Relaxed crystal structures

Pd5B (P21/c), relaxed in r2SCAN:
{"group": "P2_1/c", "cell": {"a": 6.346, "b": 8.156, "c": 8.996, "beta": 134.51}, "sites": [["Pd", "4e", 0.0011, 0.1259, 0.2458], ["Pd", "4e", 0.2013, 0.6167, 0.651], ["Pd", "4e", 0.2024, 0.1266, 0.6508], ["Pd", "4e", 0.3861, 0.1249, 0.0396], ["Pd", "4e", 0.4081, 0.6262, 0.0488], ["B", "4e", 0.216, 0.6334, 0.1602]]}

Pd5B (P21/c), relaxed in PBEsol:
{"group": "P2_1/c", "cell": {"a": 6.304, "b": 8.079, "c": 8.934, "beta": 134.64}, "sites": [["Pd", "4e", 0.0019, 0.1257, 0.2458], ["Pd", "4e", 0.2016, 0.6159, 0.651], ["Pd", "4e", 0.205, 0.1281, 0.6526], ["Pd", "4e", 0.3848, 0.1249, 0.0385], ["Pd", "4e", 0.407, 0.626, 0.0473], ["B", "4e", 0.2146, 0.6325, 0.1592]]}

Pd32O (P-43m), no spin, relaxed in r2SCAN:
{"group": "P-43m", "cell": {"a": 7.884}, "sites": [["O", "1a", 0, 0, 0], ["Pd", "4e", 0.1427, 0.1427, 0.1427], ["Pd", "4e", 0.6251, 0.6251, 0.6251], ["Pd", "12i", 0.1256, 0.1256, 0.6234], ["Pd", "12i", 0.3795, 0.3795, 0.1272]]}

Pd32N (P-43m), no spin, relaxed in r2SCAN:
{"group": "P-43m", "cell": {"a": 7.878}, "sites": [["N", "1a", 0, 0, 0], ["Pd", "4e", 0.1375, 0.1375, 0.1375], ["Pd", "4e", 0.625, 0.625, 0.625], ["Pd", "12i", 0.1262, 0.1262, 0.6226], ["Pd", "12i", 0.3779, 0.3779, 0.1264]]}

Pd32C (P-43m), no spin, relaxed in r2SCAN:
{"group": "P-43m", "cell": {"a": 7.878}, "sites": [["C", "1a", 0, 0, 0], ["Pd", "4e", 0.1368, 0.1368, 0.1368], ["Pd", "4e", 0.6249, 0.6249, 0.6249], ["Pd", "12i", 0.1263, 0.1263, 0.6225], ["Pd", "12i", 0.3779, 0.3779, 0.1261]]}
